Relaxed surfaces of C5H8ON2F4 (C2/c)

Miller indices refer to the conventional cell with roughly a = 10.3 Å, b = 10.6 Å, c = 6.9 Å, beta = 105.9°. A slab's termination, or an adsorbate's site, needn't be the most stable one. Unless it was free, the lattice is the bulk crystal's, which may come from another functional.

A (111) slab (30 C, 24 F, 48 H, 12 N and 6 O atoms), relaxed in r2SCAN+rVV10:
120
Lattice="7.2357 0 0 -0.9853 10.7626 0 0 0 26.5848" pbc="T T F"
H -0.014 1.359 6.494
H 2.774 5.559 7.125
F 5.092 4.734 7.291
C 0.013 1.863 7.466
H 6.581 2.725 7.455
H -0.638 9.851 7.62
O 1.361 2.218 7.842
F 1.211 7.911 7.779
H 4.844 10.162 7.805
H 2.862 3.987 7.966
H 0.41 4.707 8.042
C 2.992 5.065 8.074
N 4.397 5.398 8.325
N 2.527 7.874 8.322
C 5.823 10.246 8.282
F 4.447 1.891 8.379
C 7.1 0.921 8.681
H 2.05 0.456 8.778
F 2.673 9.196 8.796
C 1.345 1.275 8.941
C 0.613 5.287 8.944
F 5.551 8.098 8.939
H -0.068 6.138 9.003
C 2.103 5.618 9.18
N 4.796 1.106 9.512
F 4.752 4.606 9.459
C 2.4 7.068 9.539
N 5.708 9.395 9.467
C 6.194 1.445 9.788
H 1.547 1.764 9.896
H 6.32 2.523 9.915
H 3.377 7.164 10.02
F -0.199 9.332 9.986
O 0.554 4.462 10.132
H 1.627 7.473 10.198
H 2.542 3.799 10.408
C 1.95 4.717 10.424
F 4.082 1.76 10.541
H 6.401 0.94 10.735
H 5.875 6.365 10.839
H 2.073 5.23 11.38
H 1.504 10.625 11.514
F 3.803 9.768 11.724
C 5.978 6.857 11.808
H 5.378 7.77 11.834
H 6.287 4.106 11.945
H 4.536 4.412 12.126
O 0.131 7.115 12.131
F 0.877 2.209 12.239
H 1.544 9.025 12.308
H 6.333 9.751 12.371
C 1.685 10.099 12.455
C 5.511 4.488 12.613
F 3.184 6.968 12.707
N 2.196 2.145 12.789
N 3.084 10.406 12.757
C 5.808 5.924 13.025
H 0.741 5.399 13.203
F 5.228 2.338 13.269
F 2.342 3.445 13.316
C 0.059 6.247 13.289
C -0.71 10.298 13.296
H 6.829 0.384 13.382
C 0.777 10.621 13.56
N 5.374 3.637 13.796
N 3.5 6.139 13.828
F 3.401 9.577 13.878
C 2.059 1.294 13.971
C 4.9 6.446 14.13
H 0.252 6.794 14.214
F 6.693 3.573 14.346
H 5.041 7.52 14.276
H 3.034 1.371 14.459
O -0.782 9.43 14.454
H 1.283 1.676 14.64
H 1.206 8.775 14.751
C 0.607 9.688 14.777
F 2.782 6.777 14.861
H 5.081 5.92 15.07
H 5.497 0.552 15.205
H 0.709 10.18 15.746
H 1.169 4.842 15.85
F 3.488 4.023 16.044
C 5.62 1.065 16.161
H 5.028 1.983 16.177
H 4.957 9.072 16.387
O 7.016 1.321 16.453
F -0.452 7.213 16.599
H 3.208 9.381 16.565
H 1.25 3.259 16.67
H 6.023 4.019 16.689
C 1.376 4.338 16.797
C 4.185 9.477 17.045
F 2.818 1.176 17.126
N 2.774 4.676 17.072
N 0.877 7.15 17.117
C 5.467 0.164 17.405
C 6.957 0.495 17.641
C 6.225 4.507 17.644
F 1.034 8.447 17.646
H -0.583 10.407 17.582
H 5.52 5.326 17.807
F 3.912 7.349 17.788
C 0.47 4.861 17.904
F 3.123 3.891 18.206
N 3.173 0.385 18.26
C 0.762 6.299 18.303
N 4.058 8.67 18.263
C 4.577 0.717 18.51
H -0.076 1.076 18.543
H 4.708 1.796 18.618
O 6.209 3.564 18.743
H 1.741 6.383 18.78
F 5.374 8.634 18.806
H -0.013 6.694 18.965
H 0.989 3.057 19.13
C 0.321 3.919 19.118
F 2.478 1.049 19.294
H 4.796 0.223 19.46
H 0.348 4.423 20.091

A (110) slab (20 C, 16 F, 32 H, 8 N and 4 O atoms), relaxed in r2SCAN+rVV10:
80
Lattice="6.7345 0 0 1.4177 7.0955 0 0 0 27.8497" pbc="T T F"
F 2.266 4.608 6.613
F 7.746 6.401 6.591
N 7.715 5.041 6.988
H 5.086 5.144 7.422
F 4.134 2.967 8.149
H 5.675 0.614 8.509
N 5.398 3.464 8.514
C 5.23 4.919 8.482
C 1.042 5.091 8.451
H 1.209 4.053 8.748
H 3.92 0.416 8.781
H 1.884 5.703 8.786
H 4.341 5.212 9.046
C 6.468 5.613 9.029
C 4.914 0.055 9.052
H 2.343 1.838 9.607
H 0.577 1.559 9.774
F 5.432 3.145 9.911
C 1.565 1.332 10.181
O 3.211 6.998 10.254
O 5.122 0.102 10.487
C 6.543 5.751 10.565
F 2.788 3.948 10.816
H 7.457 5.373 11.028
H 5.668 5.372 11.098
H 3.809 1.823 11.614
C 1.668 1.48 11.715
C 3.21 7.037 11.702
H 6.962 3.073 12.043
H 6.271 1.426 12.095
H 2.35 6.509 12.12
H 4.137 6.636 12.118
C 2.949 2.14 12.211
N 2.812 3.597 12.201
C 7.138 2.039 12.351
F 4.085 4.064 12.585
H 3.128 1.905 13.263
F 7.44 5.194 13.585
F 6.112 6.947 13.606
N 0.567 2.133 13.803
N 6.168 5.587 14.047
F 0.623 0.773 14.244
F 6.029 2.525 14.265
H 3.606 5.814 14.587
F 2.65 3.655 15.264
C 6.331 5.681 15.499
N 3.923 4.123 15.649
C 3.785 5.58 15.639
H 2.598 1.083 15.732
H 4.385 1.21 15.73
H 6.507 4.647 15.807
H 7.198 6.294 15.755
C 3.525 0.683 16.148
C 5.066 6.239 16.135
H 2.925 5.897 16.236
H 1.067 2.348 16.752
H 6.012 2.347 16.822
F 3.946 3.772 17.034
C 6.926 1.969 17.285
O 0.194 0.522 17.363
O 3.523 0.721 17.596
C 5.17 6.388 17.669
F 1.302 4.575 17.938
H 6.158 6.161 18.075
H 4.391 5.882 18.243
C 0.403 0.57 18.797
C 7.001 2.107 18.82
H 2.393 2.508 18.804
H 1.397 0.208 19.069
H 4.851 2.017 19.064
H 5.526 3.667 19.101
H 6.376 0.011 19.341
N 1.337 4.256 19.336
C 5.693 2.629 19.398
C 1.505 2.801 19.368
F 2.6 4.753 19.7
H 1.648 2.575 20.427
N 5.754 2.679 20.862
F 4.468 3.112 21.237
F 5.723 1.319 21.259

A (021) slab (30 C, 24 F, 48 H, 12 N and 6 O atoms), relaxed in r2SCAN+rVV10:
120
Lattice="8.8665 0 0 -3.4785 9.3688 0 0 0 28.5647" pbc="T T F"
F -2.459 7.3 6.576
H 5.175 9.201 7.551
N -2.183 7.869 7.823
H 4.621 7.643 8.231
C 5.397 8.411 8.272
F -2.003 6.7 8.635
N 1.385 1.5 8.712
H 0.569 7.098 8.738
F 0.252 2.339 8.898
F 2.442 2.372 9.047
O 2.606 6.877 9.242
H 2.359 4.802 9.53
C 1.259 7.293 9.565
H -0.096 4.821 9.685
C -3.332 8.98 9.676
H 3.333 9.293 9.658
H 2.277 0.009 9.755
C 1.334 0.555 9.831
H 1.214 8.343 9.856
C 2.484 5.723 10.105
C 7.69 0.144 10.267
H 5.234 6.942 10.521
H 7.687 1.19 10.574
F 4.778 1.388 10.568
C -0.046 5.35 10.639
C 1.169 6.26 10.711
H 1.295 1.079 10.789
H 3.331 5.634 10.789
H -0.97 5.911 10.795
C 5.461 7.964 10.835
F 1.083 3.538 11.447
O 4.303 8.616 11.404
F -1.114 3.539 11.478
H -2.558 7.966 11.523
H 3.619 3.286 11.653
N -0.025 4.391 11.744
N 5.188 2.013 11.763
F -0.145 8.51 11.907
C 1.414 6.843 12.099
H 2.179 7.625 12.065
C 3.942 2.509 12.35
H 3.185 1.722 12.388
F 5.538 0.886 12.568
N 5.372 4.98 12.721
N 0.166 7.347 12.675
H 1.72 6.062 12.799
H 7.948 1.371 12.944
F 4.277 5.842 13.043
F 6.472 5.822 12.984
O 1.134 0.949 13.175
H 6.331 3.452 13.642
C -0.116 1.482 13.676
C 4.193 3.085 13.737
H 2.007 3.566 13.749
H -2.424 8.286 13.745
C 5.403 4.005 13.813
H 3.975 8.398 13.784
F 0.561 7.918 13.902
H -0.019 2.525 13.984
C -2.337 9.282 14.185
C 2.897 3.624 14.379
H 4.057 1.013 14.581
F -0.001 4.989 14.663
C -0.155 0.453 14.828
H 5.451 4.508 14.781
H 2.984 4.62 14.819
C 4.023 8.902 14.752
H -1.447 9.34 14.816
H 6.574 0.085 14.923
C 4.155 2.056 14.888
O 2.904 2.588 15.39
F 5.149 7.065 15.521
H 4.956 2.167 15.621
F 2.954 7.085 15.581
H -1.16 6.845 15.765
N 4.054 7.926 15.844
N 0.394 5.56 15.89
F 7.366 2.651 15.996
C 0.096 1.029 16.215
H 0.853 1.816 16.177
H -1.619 5.281 16.499
C -0.855 6.063 16.466
F 0.705 4.397 16.657
N 7.716 1.525 16.802
N 0.585 8.515 16.821
H 0.419 0.251 16.912
H 3.118 4.94 17.042
F 2.956 -0.001 17.118
F 1.674 9.367 17.087
O 5.123 4.29 17.16
C 3.965 4.943 17.73
H 2.743 2.459 17.776
H 1.53 6.995 17.769
H 6.095 7.272 17.776
C -0.609 6.646 17.854
C 0.606 7.556 17.926
F -0.739 2.15 17.997
H 5.218 2.348 17.991
H 4.193 5.964 18.044
C 5.215 3.394 18.297
C -1.924 7.184 18.46
C 2.704 2.983 18.734
H -0.654 4.563 18.709
H 1.761 3.528 18.81
H 6.093 3.613 18.907
C 3.891 3.926 18.888
H 0.656 8.085 18.88
C -0.699 5.613 18.999
H -1.799 8.104 19.035
O -2.047 6.029 19.322
F 1.596 1.166 19.518
F 3.786 1.199 19.666
H -0.01 5.809 19.826
N 2.653 2.038 19.853
F 2.563 6.206 19.93
C 4.029 4.496 20.293
H 4.805 5.263 20.333
N 2.743 5.037 20.741
H 4.251 3.706 21.013
F 3.019 5.607 21.989

A (11-1) slab (20 C, 16 F, 32 H, 8 N and 4 O atoms), relaxed in r2SCAN+rVV10:
80
Lattice="7.2357 0 0 -1.6538 8.7109 0 0 0 24.8414" pbc="T T F"
F 4.337 4.403 6.508
H 1.495 1.289 7.567
H 0.304 7.552 7.721
N 4.492 4.781 7.848
F 5.842 5.261 7.855
H 5.319 2.853 8.143
H 5.079 7.809 8.219
F 3.776 0.396 8.291
H 3.575 3.071 8.435
O 6.836 1.189 8.481
F 2.558 6.965 8.46
C 1.034 1.332 8.558
C 4.564 3.512 8.577
C 0.431 7.662 8.8
C 5.26 8.551 9.001
H 1.326 2.249 9.074
N 1.828 7.975 9.11
H 0.26 6.699 9.285
C 1.168 0.023 9.366
H -0.218 3.921 9.598
H 4.57 8.394 9.832
C 4.838 3.768 10.052
H 4.127 5.81 10.222
H 4.933 1.552 10.291
N 2.532 4.569 10.312
C 6.318 3.99 10.433
C 3.93 4.829 10.661
C 1.419 0.323 10.84
C 4.981 2.471 10.88
H 2.393 0.8 10.98
H -0.717 4.886 11.023
F 1.814 5.56 11.014
F 2.187 3.396 11.054
H 0.633 0.966 11.247
O 6.343 2.796 11.25
F 5.8 7.245 11.615
N -0.118 7.793 11.608
H 4.058 4.881 11.745
H 4.333 2.396 11.755
F 2.93 8.203 11.899
F 0.013 8.228 12.942
H 0.538 2.839 13.096
H 0.264 5.324 13.086
F 6.032 0.475 13.226
N 3.061 8.638 13.234
O 5.49 4.924 13.592
H 3.964 6.754 13.595
F 2.782 2.16 13.827
H 5.314 2.833 13.818
F 2.41 4.323 13.787
H 2.204 6.92 13.862
C -0.384 5.249 13.962
C 3.177 7.397 14.001
C 0.667 2.891 14.18
C 5.515 3.73 14.408
N 2.065 3.151 14.529
H 0.47 1.91 14.619
H -0.337 6.168 14.55
C -0.241 3.952 14.79
H 5.608 8.037 15.009
H 4.815 3.799 15.244
C 3.428 7.697 15.475
H 4.337 1.021 15.557
N 1.115 8.456 15.732
H 3.27 5.471 15.768
C 4.919 7.879 15.84
C 4.165 0.058 16.041
C 0.033 4.208 16.265
C 3.563 6.388 16.284
F 2.039 0.755 16.381
H 1.022 4.649 16.406
O 4.997 6.531 16.36
F 0.82 7.324 16.55
H 5.1 8.622 16.623
H -0.722 4.867 16.698
F 5.991 2.459 16.987
N 0.105 2.939 16.994
H 4.292 0.168 17.121
H 3.102 6.431 17.274
F 0.259 3.316 18.334

A (100) slab (30 C, 24 F, 48 H, 12 N and 6 O atoms), relaxed in r2SCAN+rVV10:
120
Lattice="6.7345 0 0 0 10.4666 0 0 0 27.283" pbc="T T F"
F 2.969 3.077 6.477
F 6.336 7.389 6.477
H 2.235 0.857 6.963
H 5.602 9.61 6.963
H 0.488 0.765 7.36
H 3.855 9.701 7.36
N 2.893 3.805 7.694
F 4.167 4.406 7.74
F 0.8 6.061 7.74
N 6.26 6.662 7.694
C 1.498 0.87 7.766
C 4.865 9.596 7.766
H 0.266 3.484 7.974
H 3.633 6.983 7.974
H 3.787 2.098 8.577
H 0.42 8.368 8.577
C 2.946 2.778 8.738
C 6.313 7.688 8.738
O 5.137 0.139 8.769
C 1.632 2.008 8.799
C 4.999 8.458 8.799
O 1.77 10.328 8.769
C 0.402 2.898 8.886
C 3.769 7.569 8.886
H 6.241 2.305 9.087
H 2.874 8.162 9.087
H 3.104 3.344 9.659
H 6.472 7.123 9.659
C 1.712 0.856 9.823
C 5.079 9.611 9.823
N 0.585 3.911 9.927
N 3.952 6.555 9.927
F 6.066 4.546 10.009
F 2.699 5.921 10.009
H 0.817 0.74 10.438
H 4.184 9.727 10.438
H 2.605 0.836 10.45
H 5.972 9.63 10.45
F 0.605 3.165 11.149
F 3.972 7.302 11.149
F 4.672 2.024 11.286
F 1.304 8.443 11.286
H 4.295 4.438 11.874
H 0.928 6.028 11.874
H 2.521 4.434 12.122
H 5.889 6.033 12.122
F 6.012 0.741 12.468
N 4.738 1.34 12.541
N 1.37 9.126 12.541
F 2.645 9.726 12.468
C 3.494 4.378 12.614
C 0.127 6.089 12.614
H 2.163 1.864 12.822
H 5.531 8.603 12.822
H 5.763 3.036 13.287
H 2.396 7.431 13.287
C 4.904 2.405 13.532
C 1.537 8.062 13.532
C 3.633 3.235 13.642
O 0.266 5.076 13.642
O 3.633 5.39 13.642
C 0.266 7.232 13.642
C 2.362 2.405 13.751
C 5.729 8.062 13.751
H 1.503 3.036 13.996
H 4.871 7.431 13.996
H 5.103 1.864 14.461
H 1.736 8.603 14.461
N 2.529 1.34 14.742
C 3.772 4.378 14.669
C 0.405 6.089 14.669
N 5.896 9.126 14.742
F 1.255 0.741 14.816
F 4.622 9.726 14.816
H 4.745 4.434 15.161
H 1.378 6.033 15.161
H 2.971 4.438 15.409
H 6.338 6.028 15.409
F 2.595 2.024 15.997
F 5.962 8.443 15.997
F 6.661 3.165 16.134
F 3.294 7.302 16.134
H 6.45 0.74 16.845
H 4.661 0.836 16.833
H 1.294 9.63 16.833
H 3.082 9.727 16.845
F 1.2 4.546 17.274
F 4.567 5.921 17.274
N 6.681 3.911 17.356
N 3.314 6.555 17.356
C 5.555 0.856 17.46
C 2.187 9.611 17.46
H 4.162 3.344 17.624
H 0.795 7.123 17.624
H 1.025 2.305 18.196
H 4.392 8.162 18.196
C 0.13 2.898 18.397
C 3.498 7.569 18.397
O 2.129 0.139 18.514
C 5.635 2.008 18.484
C 4.321 2.778 18.545
C 0.953 7.688 18.545
C 2.267 8.458 18.484
O 5.496 10.328 18.514
H 3.479 2.098 18.706
H 0.112 8.368 18.706
H 0.266 3.484 19.309
H 3.633 6.983 19.309
C 5.768 0.87 19.517
F 3.099 4.406 19.543
F 6.466 6.061 19.543
C 2.401 9.596 19.517
N 4.374 3.805 19.589
N 1.007 6.662 19.589
H 0.044 0.765 19.923
H 3.411 9.701 19.923
H 5.032 0.857 20.32
H 1.664 9.61 20.32
F 4.297 3.077 20.806
F 0.93 7.389 20.806

A (001) slab (20 C, 16 F, 32 H, 8 N and 4 O atoms), relaxed in r2SCAN+rVV10:
80
Lattice="7.2357 0 0 -0.3342 7.228 0 0 0 26.6463" pbc="T T F"
F 5.564 4.652 6.373
H 6.618 2.457 6.467
H 4.869 2.336 6.806
H 5.986 7.222 7.024
C 5.845 2.576 7.231
N 5.736 3.989 7.606
F -0.171 4.365 7.945
C 6.314 0.216 8.096
H 1.081 2.162 8.263
C 6.134 1.71 8.447
O 0.414 0.199 8.649
H 5.309 6.752 8.607
F 3.484 0.75 8.765
C 0.373 1.622 8.896
N 3.816 2.069 9.178
C 5.208 1.983 9.626
F 3.807 5.057 9.728
H 1.551 6.011 9.732
H 0.557 1.858 9.946
H 5.403 2.967 10.059
H 1.504 4.261 10.091
H 6.338 5.526 10.233
H 5.327 1.216 10.396
F 3.084 2.184 10.38
C 1.689 5.254 10.508
N 3.088 5.192 10.935
C 6.529 5.621 11.305
F 3.409 6.534 11.306
H 1.528 0.479 11.502
C 0.782 5.519 11.701
O 6.452 7.001 11.739
H 5.85 4.98 11.87
F -0.116 2.849 12.081
C 0.618 7.001 12.104
N 1.204 3.231 12.477
C 1.074 4.626 12.9
H 5.283 1.113 12.983
F 4.231 3.327 12.962
H 0.757 7.209 13.167
H 3.532 0.99 13.312
H 2.05 4.856 13.334
H 4.491 5.865 13.479
C 4.508 1.22 13.746
F 1.351 2.519 13.685
H 0.299 4.733 13.664
N 4.378 2.615 14.17
C 4.629 6.073 14.542
F 5.698 2.997 14.565
H 6.968 0.866 14.777
C 4.8 0.327 14.945
O 6.031 6.073 14.907
H 4.054 5.367 15.144
C 6.289 0.225 15.342
F 1.839 6.54 15.34
N 2.494 0.655 15.711
C 3.893 0.592 16.139
F 2.498 3.662 16.266
H 0.255 4.63 16.25
H 6.48 0.32 16.413
H 4.078 1.585 16.555
H 0.179 2.879 16.587
H 5.025 3.989 16.7
F 1.775 0.789 16.918
H 3.697 7.063 16.914
C 0.374 3.863 17.021
N 1.766 3.778 17.468
C 5.209 4.224 17.75
F 2.098 5.096 17.881
O 5.168 5.647 17.997
H -0.061 6.322 18.039
C 6.684 4.136 18.199
H 4.501 3.684 18.384
C 6.504 5.63 18.55
F 5.753 1.481 18.701
N 7.081 1.857 19.04
C 6.972 3.27 19.415
H 6.497 5.852 19.622
H 0.713 3.51 19.84
H 6.2 3.389 20.179
F 0.018 1.194 20.273

A (201) slab (30 C, 24 F, 48 H, 12 N and 6 O atoms), relaxed in r2SCAN+rVV10:
120
Lattice="10.4666 0 0 5.2333 9.4561 0 0 0 25.3052" pbc="T T F"
H 5.891 7.823 6.576
F 3.104 0.668 6.894
H 8.478 7.124 6.861
H 0.787 0.027 7.223
C 6.029 8.423 7.482
H 7.352 5.952 7.612
C 7.989 6.821 7.79
N 3.847 0.025 7.925
F 9.651 5.304 8.054
H 9.62 1.273 8.176
C 7.198 7.976 8.385
F 4.515 1.115 8.51
O 5.052 8.099 8.49
H 7.048 0.612 8.638
F 7.217 3.497 8.553
N 9.102 6.448 8.667
H 9.615 2.929 8.864
C 8.071 9.104 8.919
C 9.572 1.863 9.095
H 2.226 0.509 9.201
H 13.466 8.892 9.287
C 6.078 7.589 9.377
C 7.608 0.299 9.523
H 5.963 6.517 9.552
N 6.542 2.943 9.681
F 8.47 5.884 9.812
H 8.656 8.775 9.78
H 11.304 4.18 9.864
F 11.182 8.26 9.893
O 10.601 1.473 10.033
C 8.445 1.45 10.065
F 5.944 4.09 10.242
H 3.398 3.518 10.344
F 13.708 6.437 10.305
H 6.094 8.126 10.326
N 11.794 9.389 10.479
C 7.614 2.601 10.619
H 11.286 5.829 10.555
H 8.242 3.469 10.833
C 11.34 4.764 10.787
C 9.606 1.048 11
H 2.206 2.348 10.988
C 2.834 3.209 11.228
H 14.913 9.436 11.214
N 3.896 5.871 11.432
H 7.082 2.302 11.526
F 4.484 1.705 11.609
F 12.502 8.793 11.569
O 10.306 4.357 11.717
H 9.717 7.072 11.693
C 12.461 4.358 11.768
H 9.673 1.625 11.924
H 7.133 6.416 12.05
F 4.47 7.016 12.033
F 7.308 9.365 12.027
N 3.874 2.836 12.188
C 13.279 5.504 12.345
H 9.703 8.725 12.381
H 12.643 6.366 12.563
C 9.638 7.66 12.609
C 11.295 3.952 12.696
H 8.29 5.246 12.743
H 11.23 2.886 12.924
C 7.654 6.108 12.96
N 6.592 8.776 13.117
F 3.159 2.247 13.278
F 5.997 4.596 13.273
H 3.333 5.195 13.255
H 6.027 0.53 13.381
C 8.473 7.254 13.537
H 11.216 4.54 13.612
O 10.627 7.255 13.588
F 0.75 0.451 13.696
F 8.431 2.819 13.736
H 13.851 9.31 13.779
N 6.57 5.741 13.873
H 6.02 2.175 14.092
C 7.632 8.403 14.077
C 6.094 1.107 14.305
H 8.261 9.264 14.317
C 9.593 6.847 14.518
H 12.691 8.143 14.472
H 9.648 5.783 14.75
C 13.319 9.011 14.686
N 9.139 2.223 14.826
H 4.372 3.485 14.979
F 7.225 5.175 15.001
H 7.069 8.094 14.962
F 4.523 7.522 15.063
C 7.255 0.706 15.24
O 5.099 0.683 15.272
F 9.751 3.352 15.412
H 9.629 7.432 15.441
H 1.81 2.837 15.525
F 12.463 5.728 15.493
N 14.391 8.669 15.624
C 8.092 1.857 15.782
H 4.504 5.095 15.754
C 4.389 4.023 15.928
H 7.467 2.72 16.019
H 3.008 1.647 16.104
C 6.128 0.292 16.21
C 2.395 2.508 16.387
H 11.318 8.683 16.441
N 11.832 5.163 16.638
H 8.652 1.544 16.667
F 0.719 1.04 16.795
O 5.415 3.513 16.815
F 13.717 8.115 16.752
C 3.269 3.636 16.92
H 6.08 0.883 17.13
F 11.282 6.308 17.252
N 1.387 2.131 17.381
C 12.944 4.791 17.516
H 13.581 5.66 17.693
C 4.438 3.189 17.824
H 4.446 2.128 18.082
F 2.129 1.487 18.411
H 12.455 4.488 18.445
H 4.576 3.789 18.729

A (010) slab (20 C, 16 F, 32 H, 8 N and 4 O atoms), relaxed in r2SCAN+rVV10:
80
Lattice="6.7345 0 0 2.8354 9.5831 0 0 0 23.8153" pbc="T T F"
O 1.684 0 6.472
H 0.6 1.545 7.413
H 2.378 1.751 7.415
F 4.102 3.594 7.423
F 2.101 5.989 7.423
H 3.825 7.832 7.415
H 5.603 8.039 7.413
C 1.562 1.028 7.473
C 4.641 8.555 7.473
N 5.367 3.678 8.023
N 7.57 5.905 8.023
H 1.2 3.979 8.535
H 5.003 5.604 8.535
C 1.684 0 8.624
F 5.43 2.431 8.729
F 7.507 7.152 8.729
H 3.814 0.351 8.843
H 9.123 9.232 8.843
C 5.199 4.678 9.081
C 7.738 4.905 9.081
C 2.951 0.097 9.462
C 3.252 9.486 9.462
H 4.339 4.438 9.711
H 1.864 5.145 9.711
F 2.751 2.341 9.853
C 6.469 4.792 9.913
F 3.451 7.242 9.853
H 6.957 0.835 9.999
H 5.98 8.748 9.999
N 2.789 1.086 10.53
N 3.414 8.498 10.53
F 4.056 1.137 11.146
H 5.803 3.026 11.118
H 7.578 3.27 11.115
C 6.606 3.764 11.057
C 6.331 5.819 11.057
H 5.359 6.313 11.115
H 7.134 6.557 11.118
F 8.881 8.446 11.146
O 3.101 4.792 11.746
O 6.469 4.792 12.069
F 0.689 1.137 12.669
H 2.436 3.026 12.697
H 4.211 3.27 12.7
H 1.992 6.313 12.7
H 3.767 6.557 12.697
F 5.514 8.446 12.669
C 3.239 3.764 12.758
C 2.964 5.819 12.758
N 6.156 1.086 13.286
N 6.781 8.498 13.286
H 3.59 0.835 13.817
H 2.613 8.748 13.817
C 3.101 4.792 13.902
F 6.118 2.341 13.962
F 6.819 7.242 13.962
H 7.706 4.438 14.104
H 5.231 5.145 14.104
C 6.318 0.097 14.353
C 6.619 9.486 14.353
C 1.831 4.678 14.735
C 4.371 4.905 14.735
H 0.447 0.351 14.972
H 5.756 9.232 14.972
F 2.063 2.431 15.087
F 4.14 7.152 15.087
C 5.051 0 15.192
H 4.567 3.979 15.28
H 8.37 5.604 15.28
N 2 3.678 15.792
N 4.203 5.905 15.792
C 4.929 1.028 16.342
C 8.008 8.555 16.342
H 3.967 1.545 16.403
H 5.745 1.751 16.4
F 7.469 3.594 16.393
F 5.468 5.989 16.393
H 7.192 7.832 16.4
H 8.97 8.039 16.403
O 5.051 0 17.343

A (130) slab (40 C, 32 F, 64 H, 16 N and 8 O atoms), relaxed in r2SCAN+rVV10:
160
Lattice="6.7345 0 0 -2.4813 15.2976 0 0 0 28.7864" pbc="T T F"
F -1.577 14.826 6.689
F 0.343 12.532 7.233
N 3.858 15.044 7.183
F 6.363 1.141 7.439
H 1.216 14.844 7.531
O 4.169 8.91 7.73
N 1.568 12.867 7.821
H -1.373 10.645 7.86
H 3.602 10.911 8.087
C 4.433 10.225 8.26
H 4.073 13.373 8.315
C 1.347 14.195 8.4
C 3.885 14.43 8.513
H -1.012 7.961 8.79
C 4.691 8.306 8.929
F 1.581 11.991 8.962
H 0.438 14.199 9.006
H -2.028 14.836 9.112
C 2.553 14.615 9.227
H 4.061 7.489 9.281
H 5.589 1.452 9.683
F 2.08 5.903 9.748
C 4.601 9.651 9.685
H -0.012 10.082 9.816
C 4.859 0.681 9.929
H 3.847 1.086 9.857
H 2.468 9.361 9.946
F -1.137 12.273 10.027
N 0.818 6.013 10.351
C 3.306 9.824 10.472
C -0.891 10.046 10.465
F 4.049 3.698 10.592
F 0.74 7.423 10.596
H 3.093 10.881 10.648
C 2.614 14.06 10.666
H 3.518 13.503 10.923
H 4.998 5.945 10.968
H 1.729 13.497 10.968
O -0.676 15.259 10.97
N 5.336 3.953 11.107
N -1.089 11.345 11.109
O 5.104 0.096 11.234
H 0.543 1.621 11.285
H 2.302 1.992 11.269
H -0.705 9.365 11.299
C 1.54 1.262 11.549
H 1.192 4.374 11.484
F 3.451 7.857 11.636
C 1.001 5.431 11.684
F 0.168 11.639 11.678
C 5.194 5.244 11.783
N 3.432 9.27 11.821
F 5.41 3.001 12.17
H 1.867 5.868 12.186
C -0.706 14.634 12.276
F 2.153 9.459 12.39
H -1.573 13.981 12.394
H 4.341 5.234 12.467
C -0.259 5.611 12.519
H 0.213 14.081 12.481
C 1.647 0.702 12.985
H 3.788 1.055 13.033
F 3.548 12.116 13.046
H 5.39 7.463 13.144
H 0.433 7.667 13.064
H 6.251 0.487 13.308
F 2.77 3.31 13.304
C -0.38 6.964 13.254
N 2.28 12.259 13.643
C 2.934 1.064 13.717
C 0.388 0.91 13.812
C -0.12 5.023 13.94
F -1.243 9.981 13.865
F 2.231 13.671 13.876
H 0.217 1.971 14.015
H 5.811 4.35 14.246
H 0.852 4.575 14.157
O 3.087 6.255 14.235
H -0.284 12.211 14.242
N 2.801 2.364 14.376
N 0.035 10.221 14.411
H 3.12 0.374 14.544
H 3.759 8.235 14.54
O -0.252 6.33 14.551
H 1.984 8.01 14.63
C 2.955 7.562 14.846
H 2.619 10.615 14.771
F 4.079 2.604 14.922
F -1.877 14.212 14.91
C 2.447 11.675 14.974
N 0.556 0.326 15.144
C -0.098 11.521 15.069
C 3.215 5.622 15.532
F 0.066 9.276 15.483
H 3.319 12.098 15.479
H 4.18 5.122 15.642
F 6.022 0.469 15.74
H 2.402 4.918 15.722
H -0.952 11.53 15.753
C 1.188 11.883 15.802
C 3.095 6.974 16.268
H 5.229 7.351 16.32
H 0.141 13.802 16.305
F 0.683 3.127 16.396
H 1.927 13.902 16.393
C 1.06 13.249 16.51
H 0.968 6.718 16.6
F 4.16 9.584 16.616
N 6.138 3.315 16.966
C 4.376 7.341 17.003
F 2.667 0.946 17.109
C 1.835 7.154 17.103
F -0.616 4.729 17.151
C 1.295 11.323 17.237
H 1.644 8.212 17.303
H 3.54 3.22 17.488
H 0.533 10.593 17.517
H 2.293 10.965 17.502
O 4.466 12.49 17.553
N 3.924 1.241 17.677
N 4.234 8.632 17.68
H 4.572 6.641 17.818
O 1.03 12.624 17.816
H -1.375 14.386 17.818
H 3.571 14.38 17.863
H -0.258 1.704 18.139
C 4.474 13.823 18.121
F 2.095 5.162 18.191
F -1.214 8.888 18.195
C 3.726 2.54 18.322
C 6.263 2.761 18.314
N 2.018 6.572 18.435
F 3.973 0.313 18.76
H 0.368 3.224 18.84
H -1.012 11.5 18.929
C 4.711 11.904 18.858
H 2.848 2.503 18.97
F 0.756 6.682 19.038
C 4.969 2.934 19.101
H 3.981 11.134 19.103
H 5.509 5.097 19.505
C 4.536 13.269 19.559
H 2.383 13.047 19.674
F 1.254 0.594 19.824
H -0.084 13.684 19.78
C 4.879 4.28 19.858
H 3.848 4.625 19.996
C 3.203 13.453 20.273
C -0.993 13.688 20.386
C 5.137 2.361 20.527
H 3.015 14.51 20.471
H 5.968 1.675 20.7
H 4.208 1.94 20.927
N -1.214 15.016 20.966
O 5.4 3.675 21.057
F 3.207 11.445 21.348
H -0.862 13.039 21.255
F 2.492 0.053 21.553
N 3.231 12.839 21.604
F 1.931 13.057 22.098
